Relaxed structures from a DFT study of gaseous VO(OH); name: hydroxooxovanadium

They can include metastable forms and fragments. An ion may have rearranged or come apart. Learned potentials proposed many of the starting structures.

The neutral form of VO(OH) (1 H, 2 O and 1 V atoms, triplet), relaxed in ωB97X-D3(BJ):
4
pbc="F F F"
V 0.11 -0.209 -0.783
O -0.744 -0.809 -1.985
O 0.415 0.398 0.931
H 0.219 0.62 1.837

The cation of VO(OH) (1 H, 2 O and 1 V atoms, charge +1, doublet), relaxed in ωB97X-D3(BJ):
4
pbc="F F F"
V 0.251 0.89 0.318
O 1.653 0.418 0.676
O -0.907 -0.192 -0.361
H -0.997 -1.116 -0.633

The anion of VO(OH) (1 H, 2 O and 1 V atoms, charge -1, quartet), relaxed in ωB97X-D3(BJ):
4
pbc="F F F"
V 0.249 -0.122 -0.862
O -0.974 -0.735 -1.765
O 0.633 0.425 0.92
H 0.092 0.433 1.707
